Relaxed structures from a DFT study of one Ne atom in phosphosilicate glass with one P to eight Si (modelled as Si32P4O74)

They can include metastable forms, forms that only their symmetry keeps from distorting, and reference structures, such as a clean host or a free molecule. Many lattices were held, and may come from another functional. Learned potentials proposed many of the starting structures, and made any amorphous part.

A cell of the film with one added Ne (1 Ne, 74 O, 4 P and 32 Si atoms), relaxed in r2SCAN+rVV10:
111
Lattice="11.4814 -0.0971 -0.2241 -0.0976 11.6864 0.1578 -0.2229 0.1594 11.5289" pbc="T T T"
O 10.432 3.454 -0.149
Si 5.256 1.024 -0.008
O 9.066 8.373 0.023
Si 3.534 8.149 0.152
O 7.845 3.593 0.305
Si 11.286 2.21 0.386
O 10.266 0.944 0.547
Si 9.253 4.386 0.456
O 8.359 10.869 0.897
O 2.237 0.111 1.035
P 5.902 7.038 1.016
O 4.33 7.024 1.054
O 3.124 9.361 1.105
O 1.533 4.876 1.204
O 6.481 8.366 1.186
O 0.385 8.25 1.302
O 5.531 1.02 1.589
O 10.653 10.425 1.579
P 9.561 11.533 1.673
O 9.56 4.777 1.976
O 0.426 2.72 2.074
O 6.366 6.032 2.1
Si 2.646 10.54 2.078
P 1.472 3.892 2.27
O 2.794 3.079 2.509
Si 0.053 9.323 2.451
O 9.309 0.347 2.833
O 5.309 3.832 2.868
Si 5.098 0.398 3.023
O 1.421 10 2.982
O 3.854 10.964 3.032
Si 6.228 5.047 3.397
O 10.729 8.513 3.39
Si 4.041 3.105 3.561
Si 9.266 4.821 3.559
O 1.07 4.48 3.667
O 7.697 4.563 3.809
O 4.471 1.601 3.926
Ne 7.272 7.873 3.852
O 6.227 11.373 3.928
O 9.673 6.254 4.162
O 10.155 3.671 4.262
Si 10.64 7.461 4.601
O 5.519 5.699 4.707
O 3.582 3.981 4.833
Si 0.244 3.717 4.859
O 0.81 2.204 4.952
O 3.128 6.674 5.092
O 8.09 9.96 5.241
O 0.589 6.978 5.257
Si 7.044 11.186 5.286
Si 4.086 5.416 5.434
O 7.792 0.909 5.543
O 10.056 8.274 5.852
O 1.983 9.031 5.879
O 10.367 0.92 5.973
Si 1.973 7.414 5.965
Si 0.474 1.278 6.25
O 0.471 4.428 6.295
O 1.177 11.581 6.266
Si 8.715 8.982 6.371
O 6.054 10.823 6.543
Si 8.938 1.391 6.553
O 3.638 10.927 6.678
O 8.803 2.978 6.78
O 7.684 7.792 6.769
Si 2.101 10.363 6.761
O 4.039 5.184 7.037
O 4.753 8.682 7.129
P 4.869 10.133 7.247
O 2.112 6.9 7.509
O 0.846 2.186 7.567
O 8.533 5.399 7.682
O 9.13 9.856 7.651
Si 0.585 3.788 7.801
O 8.808 0.686 8.018
Si 7.744 6.775 8.019
Si 9.042 3.917 8.077
Si 2.945 5.659 8.163
O 1.758 9.998 8.298
O 10.655 3.924 8.368
O 1.853 4.496 8.521
O 6.269 6.444 8.56
Si 9.527 11.056 8.636
O 11.122 11.346 8.595
O 4.987 10.667 8.713
O 8.558 7.56 9.166
O 8.156 3.319 9.31
O 3.843 5.997 9.482
Si 0.967 10.784 9.465
Si 5.427 5.819 9.773
O 2.051 0.227 9.896
O 5.771 4.256 9.946
O 9.2 10.684 10.149
Si 5.223 10.143 10.238
O 10.89 7.319 10.305
Si 6.966 3.281 10.421
O 6.786 9.831 10.389
O 4.283 8.856 10.505
Si 9.296 7.324 10.563
O 0.552 9.785 10.649
O 6.254 1.852 10.695
O 8.882 5.884 11.12
O 1.991 7.636 11.062
Si 2.138 1.157 11.211
O 3.589 1.895 11.213
O 0.839 2.137 11.18
O 5.967 6.52 11.164
Si 8.182 9.964 11.167
O 4.79 11.329 11.224
Si 0.532 8.29 11.265

A cell of the film with one added Ne (1 Ne, 74 O, 4 P and 32 Si atoms), relaxed in r2SCAN+rVV10:
111
Lattice="11.4814 -0.0971 -0.2241 -0.0976 11.6864 0.1578 -0.2229 0.1594 11.5289" pbc="T T T"
O 10.397 3.336 -0.101
Si 5.245 1.036 -0.015
O 8.863 8.257 0.011
O 2.059 7.604 0.086
Si 11.328 2.108 0.317
O 7.799 3.594 0.291
O 10.446 0.718 0.393
Si 9.235 4.316 0.451
Si 3.464 8.261 0.487
O 8.343 10.843 0.791
O 2.187 0.114 0.873
O 1.783 4.559 1.14
P 5.878 7.142 1.128
O 6.416 8.499 1.169
O 4.318 7.107 1.294
O 0.024 8.963 1.271
P 9.416 0.092 1.435
O 3.188 9.469 1.495
O 5.535 1.012 1.579
O 0.509 2.516 2.019
O 9.522 4.74 1.961
O 8.738 1.096 2.239
Ne 0.312 6.516 2.243
Si 2.549 10.771 2.186
P 1.581 3.656 2.258
O 6.465 6.257 2.259
Si 11.332 9.617 2.448
O 10.199 10.782 2.398
O 2.853 2.827 2.673
O 5.226 4.07 2.816
Si 5.137 0.499 3.066
O 1.257 10.393 3.076
O 3.648 11.378 3.171
Si 9.236 4.83 3.538
Si 6.23 5.166 3.455
O 10.836 8.572 3.525
Si 4.144 3.166 3.615
O 1.092 4.348 3.581
O 7.672 4.575 3.834
O 6.135 11.245 3.94
O 4.855 1.785 4.017
O 9.64 6.301 4.056
O 10.15 3.725 4.274
Si 10.627 7.434 4.625
Si 0.243 3.695 4.82
O 5.544 5.757 4.806
O 0.722 2.157 4.92
O 3.625 4.007 4.885
O 3.099 6.658 5.117
O 8 9.805 5.157
O 0.544 6.89 5.298
Si 6.96 11.038 5.298
Si 4.098 5.446 5.498
O 7.743 0.741 5.572
O 1.896 8.993 5.812
O 9.982 8.151 5.904
O 10.302 0.856 5.962
Si 1.928 7.379 5.978
Si 0.406 1.248 6.228
O 0.531 4.399 6.247
O 1.143 11.573 6.209
Si 8.639 8.9 6.35
Si 8.871 1.301 6.569
O 6.032 10.642 6.595
O 3.623 10.849 6.58
Si 2.066 10.341 6.664
O 8.708 2.891 6.761
O 7.583 7.761 6.812
O 4.036 5.215 7.1
O 4.612 8.555 7.085
P 4.778 9.998 7.233
O 0.774 2.166 7.541
O 2.07 6.896 7.533
O 8.366 5.325 7.626
O 9.068 9.866 7.552
Si 0.552 3.779 7.763
Si 8.961 3.876 8.026
O 8.784 0.641 8.06
Si 7.707 6.743 8.057
Si 2.908 5.663 8.203
O 1.752 9.999 8.205
O 10.586 3.942 8.267
O 1.81 4.483 8.518
Si 9.5 10.983 8.612
O 11.09 11.304 8.556
O 6.265 6.549 8.741
O 4.813 10.5 8.713
O 8.71 7.463 9.099
O 8.119 3.299 9.299
Si 1.005 10.83 9.359
O 3.784 6.018 9.538
O 2.087 0.311 9.726
Si 5.367 5.857 9.879
O 5.738 4.293 9.967
O 9.178 10.48 10.09
O 6.683 9.798 10.331
Si 5.103 10.098 10.27
Si 6.927 3.291 10.408
O 10.89 7.436 10.525
Si 9.291 7.278 10.581
O 0.707 9.85 10.569
O 6.231 1.855 10.668
O 4.1 8.898 10.713
O 0.844 2.165 11.033
Si 2.149 1.193 11.08
O 8.941 5.795 11.067
Si 8.086 9.88 11.12
O 3.593 1.928 11.186
O 4.749 11.354 11.195
O 5.856 6.512 11.317
Si 0.435 8.543 11.442

A cell of the film with one added Ne (1 Ne, 74 O, 4 P and 32 Si atoms), relaxed in r2SCAN+rVV10:
111
Lattice="11.5251 -0.2075 0.1174 -0.204 11.3472 0.2688 0.1155 0.2684 11.8634" pbc="T T T"
O 8.996 0.088 0.346
Si 1.619 0.376 0.262
O 1.062 5.932 0.314
Si 7.181 7.129 0.408
P 7.619 0.763 0.726
O 9.675 3.167 0.823
O 7.859 5.907 1.209
O 2.027 1.585 1.264
Si 3.099 2.806 1.268
O 7.295 8.459 1.349
O 1.6 10.287 1.252
O 6.484 10.949 1.438
Si 1.892 5.707 1.672
O 3.104 6.789 1.713
O 2.429 4.194 1.764
O 4.785 8.948 1.934
O 7.976 1.522 2.071
Si 6.306 9.476 2.131
Si 9.102 2.711 2.244
O 4.273 2.483 2.349
O 0.04 8.487 2.573
Si 8.36 5.609 2.709
Si 3.728 7.945 2.656
Si 1.221 9.593 2.653
O 8.447 4 2.943
O 0.853 5.96 2.869
O 9.785 6.317 2.882
O 10.291 2.117 3.154
O 2.532 8.857 3.249
Si 11.232 6.827 3.343
O 0.806 10.795 3.649
O 6.629 9.698 3.697
O 7.275 6.101 3.819
Si 4.652 2.813 3.883
O 4.46 7.211 3.884
O 5.397 4.236 4.006
O 5.668 1.717 4.48
O 0.876 2.889 4.496
Si 10.883 2.082 4.652
O 3.294 2.714 4.799
Si 6.451 5.137 4.847
O 11.228 6.9 4.944
O 11.003 0.543 5.162
Si 0.435 10.957 5.199
Si 6.606 9.661 5.317
P 2.027 3.337 5.474
Si 4.687 7.304 5.473
O 9.974 3.013 5.605
O 7.541 4.294 5.678
O 2.104 4.767 5.694
O 5.51 8.619 5.848
O 8.087 9.202 5.773
O 0.007 9.532 5.803
Si 6.273 1.266 5.913
O 5.569 6.016 5.89
O 6.183 11.018 6.072
O 1.716 11.429 6.08
O 7.782 1.78 6.188
O 3.233 7.484 6.167
Si 8.54 3.202 6.329
Si 11.309 7.765 6.271
O 1.783 2.471 6.78
O 9.884 7.697 7.024
O 5.322 1.879 7.084
O 0.973 7.37 7.075
Si 1.781 0.883 7.212
Si 8.804 8.898 7.183
P 2.464 7.24 7.493
O 9.501 10.278 7.677
Ne 0.059 4.667 7.78
O 0.397 0.437 7.944
O 8.821 3.659 7.852
O 2.971 0.539 8.212
O 2.864 6.057 8.23
O 7.746 8.444 8.295
O 2.711 8.569 8.325
Si 5.23 2.442 8.616
O 7.573 5.836 8.692
Si 10.603 10.512 8.817
O 3.878 3.295 8.937
O 6.481 3.389 8.912
Si 7.823 4.267 8.985
O 11.209 9.002 9.113
Si 7.27 7.299 9.301
O 5.666 7.467 9.457
Si 3.707 0.328 9.646
O 5.092 1.148 9.594
O 0.588 7.063 9.831
Si 2.922 8.856 9.921
O 3.891 10.116 10.083
O 9.926 10.999 10.178
Si 3.522 4.131 10.278
O 1.991 4.647 10.256
P 0.126 8.49 10.328
O 8.477 4.19 10.449
O 10.158 2.163 10.472
O 4.613 5.287 10.499
O 1.482 9.244 10.595
O 10.985 4.671 10.741
Si 0.838 5.67 10.704
Si 4.853 6.841 10.709
O 2.666 0.726 10.809
O 7.927 7.52 10.78
O 3.441 7.609 10.771
Si 10.29 0.693 11.114
Si 9.831 3.622 11.084
O 10.712 8.316 11.55
O 7.185 1.889 11.553
O 3.734 3.215 11.614
O 0.178 0.777 11.738
O 5.717 7.068 12.058

A cell of the film with one added Ne (1 Ne, 74 O, 4 P and 32 Si atoms), relaxed in r2SCAN+rVV10:
111
Lattice="11.5251 -0.2075 0.1174 -0.204 11.3472 0.2688 0.1155 0.2684 11.8634" pbc="T T T"
O 8.985 0.088 0.331
Si 1.616 0.374 0.26
O 1.055 5.928 0.313
Si 7.182 7.136 0.409
P 7.614 0.767 0.724
O 9.69 3.168 0.816
O 7.859 5.911 1.207
O 2.019 1.586 1.262
Si 3.095 2.803 1.272
O 1.604 10.287 1.252
O 7.295 8.463 1.355
O 6.484 10.953 1.446
Si 1.887 5.705 1.67
O 3.102 6.785 1.712
O 2.424 4.193 1.763
O 4.782 8.945 1.925
O 7.984 1.525 2.065
Si 6.3 9.479 2.134
Si 9.111 2.713 2.236
O 4.26 2.48 2.362
O 0.048 8.486 2.567
Si 8.363 5.612 2.706
Si 3.729 7.942 2.652
Si 1.228 9.593 2.653
O 8.456 4.003 2.935
O 0.85 5.957 2.868
O 9.785 6.326 2.878
O 10.297 2.116 3.149
O 2.537 8.855 3.249
Ne 9.414 10.273 3.194
Si 11.234 6.83 3.34
O 6.602 9.697 3.704
O 0.818 10.795 3.651
O 7.278 6.102 3.817
Si 4.645 2.819 3.893
O 4.464 7.212 3.882
O 5.4 4.239 4.003
O 5.659 1.72 4.488
O 0.878 2.887 4.496
Si 10.885 2.078 4.649
O 3.293 2.742 4.819
Si 6.454 5.139 4.845
O 11.23 6.906 4.94
O 11.008 0.54 5.161
Si 0.443 10.957 5.2
Si 6.591 9.661 5.323
P 2.014 3.345 5.487
Si 4.683 7.302 5.473
O 9.973 3.008 5.601
O 7.543 4.295 5.675
O 2.066 4.775 5.717
O 8.075 9.201 5.773
O 0.016 9.532 5.806
Si 6.269 1.269 5.919
O 5.57 6.017 5.887
O 5.497 8.62 5.859
O 6.177 11.021 6.079
O 1.722 11.434 6.081
O 7.779 1.784 6.194
O 3.225 7.472 6.163
Si 8.542 3.203 6.328
Si 11.31 7.764 6.27
O 1.77 2.473 6.789
O 9.881 7.699 7.015
O 5.32 1.88 7.09
O 0.967 7.36 7.079
Si 1.78 0.885 7.214
Si 8.799 8.898 7.179
P 2.46 7.233 7.492
O 9.5 10.276 7.671
O 8.831 3.669 7.848
O 0.397 0.43 7.944
O 2.972 0.544 8.214
O 2.864 6.055 8.235
O 7.746 8.445 8.295
O 2.709 8.566 8.319
Si 5.236 2.442 8.621
O 7.578 5.838 8.696
Si 10.601 10.506 8.813
O 3.886 3.298 8.944
O 6.49 3.386 8.91
Si 7.83 4.269 8.983
O 11.206 8.995 9.109
Si 7.271 7.301 9.303
O 5.667 7.465 9.457
Si 3.707 0.329 9.647
O 5.094 1.147 9.599
O 0.592 7.062 9.83
Si 2.922 8.855 9.915
O 3.891 10.116 10.077
O 9.925 10.991 10.175
Si 3.529 4.13 10.287
O 1.999 4.645 10.262
P 0.127 8.488 10.325
O 8.482 4.187 10.448
O 10.162 2.158 10.466
O 4.617 5.288 10.509
O 1.482 9.247 10.588
O 10.992 4.665 10.716
Si 0.842 5.668 10.699
Si 4.853 6.844 10.712
O 2.664 0.727 10.808
O 7.926 7.529 10.781
O 3.44 7.61 10.768
Si 10.288 0.687 11.108
Si 9.84 3.618 11.075
O 10.714 8.315 11.548
O 7.172 1.894 11.558
O 3.74 3.213 11.621
O 0.173 0.768 11.739
O 5.717 7.077 12.06

A cell of the film with one added Ne (1 Ne, 74 O, 4 P and 32 Si atoms), relaxed in r2SCAN+rVV10:
111
Lattice="11.5251 -0.2075 0.1174 -0.204 11.3472 0.2688 0.1155 0.2684 11.8634" pbc="T T T"
O 8.972 0.073 0.329
Si 1.603 0.385 0.269
O 1.053 5.916 0.311
Si 7.182 7.139 0.403
P 7.607 0.765 0.722
O 9.69 3.154 0.812
O 7.861 5.917 1.203
O 2.027 1.591 1.268
Si 3.105 2.806 1.273
O 7.295 8.471 1.341
O 1.595 10.294 1.251
O 6.467 10.957 1.437
Si 1.89 5.706 1.667
O 3.096 6.795 1.708
O 2.439 4.198 1.764
O 4.784 8.947 1.937
O 7.983 1.518 2.065
Si 6.303 9.482 2.129
Si 9.108 2.708 2.234
O 4.267 2.48 2.366
O 0.042 8.483 2.56
Si 1.218 9.594 2.65
Si 8.362 5.611 2.702
Si 3.723 7.946 2.655
O 8.45 4 2.925
O 0.851 5.955 2.865
O 9.785 6.317 2.882
O 10.292 2.117 3.152
O 2.53 8.863 3.248
Si 11.234 6.827 3.338
O 0.794 10.791 3.648
O 6.634 9.704 3.693
O 7.278 6.101 3.813
Si 4.647 2.82 3.898
O 4.451 7.208 3.885
O 5.4 4.24 4.008
O 5.659 1.722 4.498
O 0.878 2.883 4.496
Si 10.882 2.079 4.651
O 3.293 2.744 4.822
Si 6.456 5.142 4.846
O 11.239 6.908 4.937
O 11 0.541 5.163
Si 0.434 10.957 5.199
Si 6.612 9.663 5.312
P 2.011 3.345 5.488
Si 4.688 7.308 5.472
O 9.977 3.015 5.603
O 7.547 4.3 5.676
O 2.06 4.775 5.72
O 5.512 8.624 5.839
O 8.093 9.201 5.768
O 0.015 9.533 5.813
Si 6.277 1.266 5.924
O 5.574 6.023 5.888
O 6.196 11.02 6.071
O 1.719 11.436 6.071
O 7.784 1.789 6.194
O 3.238 7.488 6.174
Si 8.545 3.208 6.331
Si 11.316 7.762 6.271
O 1.768 2.471 6.79
O 9.887 7.689 7.015
O 5.327 1.859 7.104
O 0.975 7.359 7.076
Si 1.78 0.881 7.209
Si 8.807 8.89 7.178
P 2.466 7.238 7.498
O 9.505 10.265 7.683
O 0.402 0.419 7.941
O 8.832 3.673 7.851
O 2.973 0.54 8.208
O 2.873 6.059 8.236
O 7.743 8.434 8.283
O 2.702 8.57 8.331
Si 5.234 2.433 8.629
O 7.559 5.83 8.696
Si 10.613 10.491 8.819
Ne 7.514 0.104 8.875
O 3.891 3.304 8.938
O 6.497 3.368 8.919
Si 7.827 4.265 8.987
O 11.212 8.977 9.107
Si 7.264 7.298 9.297
O 5.66 7.473 9.456
O 5.067 1.155 9.622
Si 3.685 0.332 9.653
O 0.591 7.044 9.826
Si 2.911 8.853 9.929
O 3.869 10.121 10.098
O 9.959 10.97 10.193
Si 3.537 4.129 10.286
O 2.006 4.639 10.259
P 0.119 8.466 10.325
O 10.136 2.143 10.456
O 8.484 4.194 10.45
O 4.623 5.288 10.51
O 1.469 9.227 10.607
O 11.001 4.638 10.713
Si 0.844 5.653 10.698
Si 4.853 6.845 10.711
O 2.626 0.735 10.799
O 7.923 7.528 10.773
O 3.438 7.607 10.774
Si 10.282 0.681 11.116
Si 9.836 3.606 11.072
O 10.696 8.282 11.54
O 7.174 1.9 11.557
O 3.748 3.21 11.621
O 0.156 0.795 11.772
O 5.717 7.08 12.059

A cell of the film with one added Ne (1 Ne, 74 O, 4 P and 32 Si atoms), relaxed in r2SCAN+rVV10:
111
Lattice="11.5251 -0.2075 0.1174 -0.204 11.3472 0.2688 0.1155 0.2684 11.8634" pbc="T T T"
Si 1.604 0.396 0.225
O 9.017 0.093 0.32
O 1.062 5.932 0.293
Si 7.203 7.083 0.397
P 7.643 0.739 0.739
Ne 4.372 0.155 0.838
O 9.69 3.151 0.795
O 2.004 1.605 1.231
O 7.877 5.851 1.186
O 1.582 10.307 1.216
Si 3.091 2.811 1.259
O 7.336 8.396 1.357
O 6.581 10.889 1.474
O 2.427 4.202 1.745
Si 1.893 5.713 1.652
O 3.11 6.789 1.7
O 4.83 8.91 1.914
O 8.014 1.507 2.074
Si 6.354 9.419 2.138
Si 9.137 2.7 2.227
O 4.24 2.484 2.365
O 0.058 8.49 2.55
Si 3.743 7.944 2.638
Si 1.23 9.606 2.62
Si 8.382 5.593 2.693
O 8.494 3.988 2.941
O 0.856 5.963 2.851
O 9.791 6.332 2.861
O 10.335 2.111 3.128
O 2.558 8.887 3.202
Si 11.241 6.835 3.324
O 0.812 10.796 3.629
O 6.641 9.636 3.708
O 7.289 6.09 3.793
Si 4.645 2.82 3.889
O 4.453 7.217 3.884
O 5.411 4.235 3.988
O 5.658 1.714 4.476
O 0.894 2.875 4.495
Si 10.899 2.073 4.636
O 3.308 2.758 4.835
Si 6.464 5.135 4.829
O 11.242 6.906 4.924
O 11.008 0.534 5.148
Si 0.444 10.953 5.179
Si 6.61 9.639 5.325
P 2.017 3.346 5.494
Si 4.69 7.3 5.472
O 9.982 3.005 5.581
O 7.553 4.294 5.662
O 2.049 4.776 5.727
O 8.089 9.178 5.777
O 0.028 9.527 5.792
Si 6.278 1.26 5.901
O 5.582 6.015 5.871
O 5.504 8.614 5.869
O 6.197 11.013 6.053
O 1.726 11.436 6.053
O 7.787 1.781 6.17
O 3.236 7.466 6.168
Si 8.55 3.199 6.31
Si 11.324 7.759 6.258
O 1.777 2.466 6.791
O 9.9 7.685 7.01
O 5.332 1.862 7.08
O 0.979 7.358 7.07
Si 1.792 0.872 7.194
Si 8.818 8.882 7.179
P 2.467 7.228 7.495
O 9.518 10.265 7.657
O 8.835 3.657 7.833
O 0.417 0.415 7.933
O 2.996 0.517 8.174
O 2.867 6.048 8.236
O 7.769 8.435 8.3
O 2.716 8.56 8.325
Si 5.239 2.425 8.61
O 7.571 5.823 8.667
Si 10.616 10.496 8.801
O 3.888 3.282 8.93
O 6.495 3.367 8.9
Si 7.83 4.257 8.965
O 11.215 8.986 9.104
Si 7.282 7.283 9.292
O 5.679 7.463 9.452
Si 3.697 0.325 9.626
O 5.089 1.135 9.591
O 0.596 7.047 9.81
Si 2.922 8.846 9.924
O 3.877 10.115 10.096
O 9.929 10.99 10.153
Si 3.535 4.119 10.273
O 2.002 4.628 10.255
P 0.126 8.468 10.317
O 10.139 2.163 10.424
O 8.474 4.189 10.435
O 4.622 5.279 10.478
O 1.48 9.222 10.597
O 2.62 0.748 10.749
O 10.993 4.659 10.707
Si 0.847 5.657 10.685
Si 4.865 6.831 10.7
O 7.944 7.483 10.769
O 3.456 7.603 10.77
Si 10.287 0.7 11.074
Si 9.833 3.618 11.057
O 10.705 8.284 11.533
O 7.151 1.851 11.587
O 3.756 3.212 11.614
O 0.166 0.801 11.708
O 5.735 7.04 12.049

A cell of the film with one added Ne (1 Ne, 74 O, 4 P and 32 Si atoms), relaxed in r2SCAN+rVV10:
111
Lattice="11.5251 -0.2075 0.1174 -0.204 11.3472 0.2688 0.1155 0.2684 11.8634" pbc="T T T"
Si 1.59 0.399 0.278
O 1.042 5.918 0.319
O 8.962 0.084 0.35
Si 7.167 7.145 0.406
P 7.596 0.777 0.742
O 9.676 3.162 0.823
O 7.845 5.927 1.214
O 2.008 1.606 1.279
Si 3.092 2.816 1.289
O 7.28 8.482 1.336
O 1.575 10.308 1.263
O 6.453 10.97 1.456
Si 1.874 5.715 1.678
O 3.076 6.809 1.719
O 2.431 4.21 1.779
O 4.772 8.955 1.947
O 7.972 1.529 2.085
Si 6.292 9.489 2.134
Si 9.098 2.72 2.248
O 4.249 2.483 2.383
O 0.029 8.493 2.569
Si 8.345 5.623 2.712
Si 3.708 7.958 2.667
Si 1.202 9.606 2.662
O 8.44 4.013 2.937
O 0.831 5.962 2.872
O 9.767 6.334 2.894
O 10.285 2.13 3.163
Si 11.218 6.838 3.347
O 2.517 8.879 3.258
O 6.63 9.701 3.697
O 0.776 10.8 3.663
O 7.259 6.109 3.823
Si 4.633 2.825 3.914
O 4.432 7.217 3.897
O 5.383 4.246 4.022
O 5.65 1.729 4.507
O 0.868 2.886 4.513
Si 10.87 2.089 4.663
O 3.283 2.745 4.843
Si 6.439 5.149 4.858
O 11.227 6.919 4.947
O 10.982 0.551 5.178
Si 0.415 10.965 5.214
Si 6.607 9.666 5.316
P 2 3.346 5.508
Si 4.674 7.317 5.483
O 9.963 3.026 5.612
O 7.532 4.308 5.687
O 2.048 4.776 5.739
O 5.504 8.631 5.846
O 8.087 9.203 5.772
O -0.008 9.542 5.828
Si 6.268 1.269 5.931
O 5.557 6.03 5.899
O 6.194 11.024 6.073
O 1.7 11.439 6.088
O 7.773 1.797 6.208
O 3.227 7.503 6.19
Si 8.532 3.218 6.341
Si 11.301 7.769 6.282
O 1.753 2.472 6.809
O 9.874 7.692 7.03
O 5.315 1.857 7.111
O 0.962 7.367 7.085
Si 1.761 0.881 7.227
Si 8.79 8.89 7.187
P 2.451 7.247 7.511
O 9.475 10.267 7.707
O 8.821 3.682 7.86
O 0.381 0.419 7.956
O 2.954 0.536 8.225
O 2.858 6.066 8.246
O 7.717 8.424 8.278
O 2.682 8.576 8.349
Si 5.228 2.424 8.64
O 7.525 5.826 8.7
Si 10.59 10.494 8.836
O 6.492 3.355 8.931
O 3.886 3.293 8.957
Si 7.812 4.266 8.997
O 11.192 8.981 9.124
Si 7.239 7.296 9.3
O 5.638 7.481 9.465
O 5.068 1.136 9.623
Si 3.675 0.33 9.667
O 0.575 7.043 9.834
Si 2.888 8.851 9.948
O 3.847 10.117 10.122
O 9.934 10.974 10.209
Si 3.531 4.128 10.299
O 2 4.64 10.269
P 0.098 8.463 10.339
Ne 6.907 10.404 10.362
O 10.111 2.148 10.465
O 8.473 4.209 10.459
O 4.617 5.289 10.514
O 1.446 9.224 10.627
O 10.994 4.635 10.722
Si 0.835 5.652 10.706
Si 4.835 6.848 10.72
O 2.623 0.747 10.815
O 7.905 7.52 10.774
O 3.416 7.6 10.786
Si 10.264 0.689 11.128
Si 9.821 3.613 11.083
O 7.164 1.914 11.578
O 3.743 3.218 11.639
O 10.671 8.272 11.55
O 0.145 0.809 11.772
O 5.7 7.086 12.067

A cell of the film with one added Ne (1 Ne, 74 O, 4 P and 32 Si atoms), relaxed in r2SCAN+rVV10:
111
Lattice="11.5615 0.1275 0.0346 0.1273 11.7925 -0.2104 0.0342 -0.2102 11.7808" pbc="T T T"
O 4.922 10.508 0.23
O 10.004 3.517 0.348
O 9.37 8.385 0.271
O 1.755 10.672 0.865
O 3.65 3.756 1.295
O 10.972 6.588 1.28
O 1.521 5.282 1.52
O 5.71 8.215 1.573
Si 5.06 9.705 1.599
Si 9.757 7.652 1.653
Si 9.819 3.486 1.944
Ne 6.107 2.161 2.034
O 3.884 6.372 2.042
Si 3.027 5.007 2.136
O 8.379 4.127 2.274
P 0.225 5.656 2.324
O 8.57 6.767 2.256
O 3.614 9.487 2.286
Si 2.208 10.278 2.356
O 6.009 10.734 2.441
O 9.928 2.005 2.541
O 11.033 4.406 2.524
O 6.287 5.739 2.615
Si 5.272 6.999 2.582
O 10.204 8.671 2.776
O 10.611 11.254 2.838
Si 7.849 5.506 2.944
O 1.05 9.395 3.016
O 2.505 11.59 3.238
Si 11.065 9.818 3.457
O 0.416 6.339 3.593
Si 10.361 0.935 3.68
O 2.843 4.694 3.691
O 8.111 10.119 3.754
P 6.809 10.77 3.769
O 5.228 7.645 4.076
O 0.259 1.195 4.2
O 2.687 2.229 4.221
O 6.706 0.516 4.288
Si 1.832 0.895 4.472
O 8.124 5.377 4.529
Si 2.384 3.682 4.847
O 5.814 10.161 4.815
O 9.261 0.978 4.877
O 10.993 9.903 5.074
O 7.477 2.908 5.191
Si 7.74 1.323 5.268
O 0.845 3.762 5.323
Si 5.603 8.61 5.314
Si 8.316 4.233 5.668
O 9.871 3.822 5.776
O 1.855 9.112 5.792
O 2.031 0.487 6.025
O 3.296 3.971 6.144
O 2.93 6.603 6.146
O 6.922 8.09 6.074
Si 0.394 9.6 6.326
O 4.396 8.737 6.359
Si 11.292 3.467 6.459
Si 2.903 8.169 6.575
O 7.287 0.753 6.753
O 11.5 1.93 6.933
O 7.695 4.836 7.027
Si 3.547 5.335 6.955
O 5.142 5.463 7.125
O 0.435 10.979 7.196
Si 1.005 0.652 7.284
O 11.461 8.559 7.338
O 9.119 7.572 7.417
Si 7.582 8.014 7.545
O 11.509 4.359 7.776
O 8.793 2.365 7.921
Si 6.509 5.388 7.966
P 7.787 1.328 8.123
O 2.519 8.262 8.126
Si 10.413 7.883 8.327
O 7.512 9.431 8.291
O 2.833 5.269 8.386
O 6.835 6.896 8.45
O 1.843 1.068 8.612
O 8.176 0.07 8.938
O 6.515 1.872 8.888
O 10.957 6.546 9.012
Si 11.235 4.984 9.212
O 6.348 4.475 9.287
Si 7.553 10.575 9.407
O 10.099 8.872 9.551
Si 2.643 8.424 9.706
O 6.033 10.938 9.742
O 9.932 4.301 9.928
Si 2.431 5.429 9.931
Si 6.552 3.069 10.027
O 4.131 9.009 9.974
O 0.976 4.733 10.131
O 3.594 11.582 10.068
Si 2.249 0.844 10.165
O 10.155 1.735 10.196
O 1.504 9.417 10.26
O 2.432 6.978 10.387
Si 4.67 10.461 10.439
P 9.574 2.97 10.682
O 7.994 3.024 10.795
O 3.55 4.693 10.808
O 8.338 10.218 10.773
O 0.975 0.212 10.927
O 2.772 2.19 10.904
Si 9.713 9.387 11.022
O 5.362 2.814 11.085
Si 0.911 10.514 11.298
Si 3.841 3.26 11.479
O 10.917 10.296 11.601
